Relaxed structures: P-4m2 InGaP2(100) [zincblende (110)] on Fd-3m ZnAl2S4(110)

3 cells of InGaP2(100) on 1 of ZnAl2S4(110), with [011] along [1-10]; the film is strained by +2.3% and +0.9% in the plane and −0.7% along its normal. The learned potential PET-MAD placed the film on the substrate, for up to three pairs of terminations. DFT then relaxed up to 6 Å on each side of the interface, with the rest of the substrate held and the rest of the film rigid, and the same atoms of each slab alone.

The strained slab of P-4m2 InGaP2(100) [zincblende (110)] alone (18 Ga, 18 In and 36 P atoms), relaxed in r2SCAN+rVV10:
72
Lattice="7.0583 0 0 0 9.9819 0 0 0 35.84" pbc="T T F"
P 0.861 0.219 6.861
P 3.213 3.546 6.861
P 5.566 6.874 6.861
In 3.125 1.114 7.405
In 5.477 4.441 7.405
In 0.772 7.769 7.405
Ga 6.984 0.883 8.929
P 0.035 3.301 8.947
Ga 2.278 4.21 8.929
P 2.387 6.628 8.947
Ga 4.631 7.538 8.929
P 4.74 9.955 8.947
P 0.995 0.124 10.949
P 3.348 3.451 10.949
P 5.701 6.778 10.949
In 3.441 0.892 10.963
In 5.794 4.219 10.963
In 1.088 7.546 10.963
Ga 6.977 0.886 12.928
P 0.035 3.298 12.931
Ga 2.272 4.213 12.928
P 2.388 6.625 12.931
Ga 4.624 7.54 12.928
P 4.741 9.952 12.931
P 1.015 0.121 14.905
In 3.446 0.894 14.909
P 3.368 3.448 14.905
In 5.798 4.221 14.909
P 5.721 6.775 14.905
In 1.093 7.548 14.909
Ga 6.977 0.886 16.883
P 0.035 3.298 16.886
Ga 2.272 4.213 16.883
P 2.388 6.625 16.886
Ga 4.624 7.54 16.883
P 4.741 9.952 16.886
P 1.015 0.121 18.861
In 3.446 0.894 18.864
P 3.368 3.448 18.861
In 5.798 4.221 18.864
P 5.721 6.775 18.861
In 1.093 7.548 18.864
Ga 6.977 0.886 20.839
P 0.035 3.298 20.841
Ga 2.272 4.213 20.839
P 2.388 6.625 20.841
Ga 4.624 7.54 20.839
P 4.741 9.952 20.841
P 1.015 0.121 22.816
In 3.446 0.894 22.82
P 3.368 3.448 22.816
In 5.798 4.221 22.82
P 5.721 6.775 22.816
In 1.093 7.548 22.82
Ga 6.965 0.906 24.761
P 0.015 3.325 24.826
Ga 2.259 4.234 24.761
P 2.368 6.652 24.826
Ga 4.612 7.561 24.761
P 4.72 9.979 24.826
P 1.03 0.111 26.723
P 3.383 3.438 26.723
P 5.735 6.766 26.723
In 3.452 0.894 26.885
In 5.805 4.221 26.885
In 1.099 7.548 26.885
Ga 6.678 1.102 28.307
Ga 1.972 4.43 28.307
Ga 4.325 7.757 28.307
P 4.657 0.038 28.988
P 7.009 3.365 28.988
P 2.304 6.693 28.988

The interface (24 Al, 18 Ga, 18 In, 36 P, 48 S and 12 Zn atoms), relaxed in r2SCAN+rVV10:
156
Lattice="7.0583 0 0 0 9.9819 0 0 0 60.48" pbc="T T F"
S 7.057 0.901 7.642
S 7.054 6.536 8.124
Al 7.054 8.889 8.43
Zn 7.057 2.343 9.454
S 1.841 3.848 9.63
S 5.213 3.845 9.63
Al 1.514 6.059 9.929
Al 5.539 6.056 9.928
S 1.697 8.528 9.912
S 5.356 8.527 9.91
Zn 3.528 9.706 10.289
Al 3.527 3.751 11.253
S 3.527 6.124 11.265
S 0 1.146 11.637
S 7.056 6.344 11.639
S 3.529 1.405 11.674
Al 0 8.763 11.675
Al 1.746 1.295 13.307
Al 5.314 1.297 13.307
S 1.934 3.66 13.267
S 5.12 3.66 13.267
Zn 3.529 7.4 13.254
S 1.674 8.834 13.347
S 5.381 8.836 13.347
Zn 7.057 4.832 13.438
S 0 1.156 14.939
S 3.529 1.339 14.939
Al 3.529 3.743 15.069
Al 0 8.734 15.069
S 3.529 6.147 15.199
S 0 6.33 15.199
Zn 3.529 0 16.833
Zn 0 2.495 16.833
S 1.894 3.835 16.833
S 5.164 3.835 16.833
Al 1.765 6.239 16.833
Al 5.294 6.239 16.833
S 1.635 8.642 16.833
S 5.423 8.642 16.833
S 3.529 6.147 18.468
S 0 6.33 18.468
Al 3.529 3.743 18.598
Al 0 8.734 18.598
S 0 1.156 18.728
S 3.529 1.339 18.728
Al 1.765 1.248 20.363
Al 5.294 1.248 20.363
S 1.894 3.651 20.363
S 5.164 3.651 20.363
Zn 0 4.991 20.363
Zn 3.529 7.486 20.363
S 1.635 8.826 20.363
S 5.423 8.826 20.363
S 0 1.156 21.997
S 3.529 1.339 21.997
Al 3.529 3.743 22.127
Al 0 8.734 22.127
S 3.529 6.147 22.257
S 0 6.33 22.257
Zn 3.522 9.904 23.814
Zn 7.05 2.483 23.932
S 1.905 3.809 23.924
S 5.174 3.849 23.906
Al 1.776 6.23 23.876
Al 5.289 6.25 23.904
S 1.612 8.648 23.873
S 5.451 8.646 23.9
S 3.495 6.175 25.52
S 0.047 6.295 25.497
S 3.547 1.394 25.634
Al 3.574 3.823 25.703
Al 0.037 8.691 25.732
S 7.047 1.23 25.945
Al 5.148 0.722 27.137
Zn 7.048 4.82 27.2
Al 2.02 1.089 27.369
Zn 3.463 7.582 27.436
S 5.527 8.555 27.436
S 1.608 8.884 27.374
S 1.826 3.52 27.594
S 5.049 3.903 27.567
S 3.811 1.065 28.854
Al 3.382 4.391 29.098
S 2.789 6.503 29.367
P 6.168 6.629 30.62
P 1.253 0.019 30.688
Ga 1.279 7.578 31.045
P 3.838 3.372 31.128
Ga 3.377 0.934 31.191
Ga 5.906 4.512 31.507
In 4.925 7.512 32.728
In 0.147 0.809 32.803
P 4.762 0.088 32.905
P 0.13 3.382 33.05
In 2.471 4.363 33.021
P 2.454 6.867 32.979
P 1.411 0.006 34.882
Ga 3.667 0.87 34.901
P 3.8 3.302 34.91
P 6.137 6.667 34.85
Ga 1.324 7.586 34.933
Ga 6.021 4.25 34.958
P 4.777 0.13 36.882
In 0.148 0.903 36.885
P 0.071 3.457 36.882
In 2.501 4.23 36.885
P 2.424 6.784 36.882
In 4.854 7.557 36.885
Ga 3.68 0.895 38.86
P 3.797 3.307 38.863
Ga 6.033 4.222 38.86
P 6.149 6.634 38.863
Ga 1.327 7.549 38.86
P 1.444 9.961 38.863
P 4.777 0.13 40.838
In 0.148 0.903 40.841
P 0.071 3.457 40.838
In 2.501 4.23 40.841
P 2.424 6.784 40.838
In 4.854 7.557 40.841
Ga 3.68 0.895 42.815
P 3.797 3.307 42.818
Ga 6.033 4.222 42.815
P 6.149 6.634 42.818
Ga 1.327 7.549 42.815
P 1.444 9.961 42.818
P 4.777 0.13 44.793
In 0.148 0.903 44.796
P 0.071 3.457 44.793
In 2.501 4.23 44.796
P 2.424 6.784 44.793
In 4.854 7.557 44.796
Ga 3.68 0.895 46.771
P 3.797 3.307 46.774
Ga 6.033 4.222 46.771
P 6.149 6.634 46.774
Ga 1.327 7.549 46.771
P 1.444 9.961 46.774
In 0.137 0.904 48.728
In 2.49 4.232 48.728
In 4.843 7.559 48.728
P 4.752 0.137 48.754
P 0.046 3.465 48.754
P 2.399 6.792 48.754
Ga 3.67 0.904 50.768
P 3.784 3.318 50.755
Ga 6.023 4.231 50.768
P 6.137 6.645 50.755
Ga 1.317 7.559 50.768
P 1.431 9.972 50.755
In 6.874 1.128 52.297
In 2.168 4.456 52.297
In 4.521 7.783 52.297
P 4.615 0.232 52.849
P 6.968 3.559 52.849
P 2.262 6.886 52.849

The strained slab of P-4m2 InGaP2(100) [zincblende (110)] alone (18 Ga, 18 In and 36 P atoms), relaxed in r2SCAN+rVV10:
72
Lattice="7.0583 0 0 0 9.9819 0 0 0 35.84" pbc="T T F"
P 1.37 0.039 6.849
P 3.722 3.368 6.848
P 6.074 6.695 6.848
Ga 3.38 1.115 7.542
Ga 5.732 4.441 7.543
Ga 1.027 7.768 7.543
In 0.169 0.892 8.95
In 2.521 4.22 8.95
In 4.874 7.547 8.951
P 4.802 0.11 9.116
P 0.097 3.437 9.116
P 2.449 6.765 9.116
P 3.782 3.325 11.011
P 6.135 6.651 11.012
P 1.429 9.979 11.012
Ga 3.676 0.905 11.076
Ga 6.029 4.232 11.076
Ga 1.323 7.559 11.076
P 4.783 0.123 13.021
In 0.155 0.896 13.024
P 0.077 3.45 13.021
In 2.508 4.223 13.024
P 2.43 6.778 13.021
In 4.86 7.551 13.024
Ga 3.687 0.888 14.999
P 3.803 3.3 15.001
Ga 6.039 4.215 14.999
P 6.156 6.627 15.001
Ga 1.334 7.543 14.999
P 1.45 9.955 15.001
P 4.783 0.123 16.976
In 0.155 0.896 16.98
P 0.077 3.45 16.976
In 2.508 4.223 16.98
P 2.43 6.778 16.976
In 4.86 7.551 16.98
Ga 3.687 0.888 18.954
P 3.803 3.3 18.957
Ga 6.039 4.215 18.954
P 6.156 6.627 18.957
Ga 1.334 7.543 18.954
P 1.45 9.955 18.957
P 4.783 0.123 20.932
In 0.155 0.896 20.935
P 0.077 3.45 20.932
In 2.508 4.223 20.935
P 2.43 6.778 20.932
In 4.86 7.551 20.935
Ga 3.687 0.888 22.91
P 3.803 3.3 22.912
Ga 6.039 4.215 22.91
P 6.156 6.627 22.912
Ga 1.334 7.543 22.91
P 1.45 9.955 22.912
P 4.758 0.131 24.892
In 0.144 0.898 24.867
P 0.053 3.458 24.892
In 2.496 4.225 24.867
P 2.405 6.785 24.892
In 4.849 7.553 24.867
Ga 3.676 0.897 26.907
P 3.791 3.311 26.893
Ga 6.029 4.225 26.907
P 6.143 6.638 26.893
Ga 1.324 7.552 26.907
P 1.438 9.966 26.893
In 6.88 1.122 28.436
In 2.175 4.449 28.436
In 4.528 7.776 28.436
P 4.622 0.225 28.988
P 6.974 3.552 28.988
P 2.269 6.88 28.988
